Relaxed crystal structures

Sr2CaO3 (C2/c), relaxed in r2SCAN:
{"group": "C2/c", "cell": {"a": 6.175, "b": 10.695, "c": 11.828, "beta": 100.02}, "sites": [["Sr", "8f", 0.2513, 0.0838, 0], ["Sr", "4d", 0.25, 0.25, 0.5], ["Sr", "4e", 0, 0.0832, 0.25], ["Ca", "4e", 0, 0.4167, 0.25], ["Ca", "4e", 0, 0.7501, 0.25], ["O", "8f", 0.1317, 0.255, 0.1301], ["O", "8f", 0.1168, 0.5833, 0.1301], ["O", "8f", 0.1314, 0.9118, 0.1296]]}

Zr2O3Se (P-3m1), relaxed in r2SCAN:
{"group": "P-3m1", "cell": {"a": 3.636, "c": 15.459}, "sites": [["Zr", "2d", "1/3", "2/3", 0.0938], ["Zr", "2c", 0, 0, 0.2816], ["O", "2d", "2/3", "1/3", 0.0475], ["O", "2c", 0, 0, 0.1403], ["O", "2d", "1/3", "2/3", 0.236], ["Se", "2d", "2/3", "1/3", 0.39]]}

Zr2O3Se (P21/m), relaxed in r2SCAN:
{"group": "P2_1/m", "cell": {"a": 6.348, "b": 3.636, "c": 15.457, "beta": 89.73}, "sites": [["Zr", "2e", 0.0798, 0.25, 0.096], ["Zr", "2e", 0.4136, 0.25, 0.9073], ["Zr", "2e", 0.7502, 0.25, 0.2835], ["Zr", "2e", 0.7488, 0.25, 0.7193], ["O", "2e", 0.4434, 0.25, 0.0543], ["O", "2e", 0.1078, 0.25, 0.9596], ["O", "2e", 0.7726, 0.25, 0.1467], ["O", "2e", 0.7707, 0.25, 0.8653], ["O", "2e", 0.0984, 0.25, 0.2398], ["O", "2e", 0.4285, 0.25, 0.7676], ["Se", "2e", 0.4196, 0.25, 0.3908], ["Se", "2e", 0.086, 0.25, 0.6108]]}

Ba2MgO3 (Immm), relaxed in r2SCAN:
{"group": "Immm", "cell": {"a": 3.751, "b": 4.146, "c": 13.615}, "sites": [["Mg", "2a", 0, 0, 0], ["O", "2d", 0, 0.5, 0], ["O", "4i", 0, 0, 0.1495], ["Ba", "4i", 0, 0, 0.3494]]}
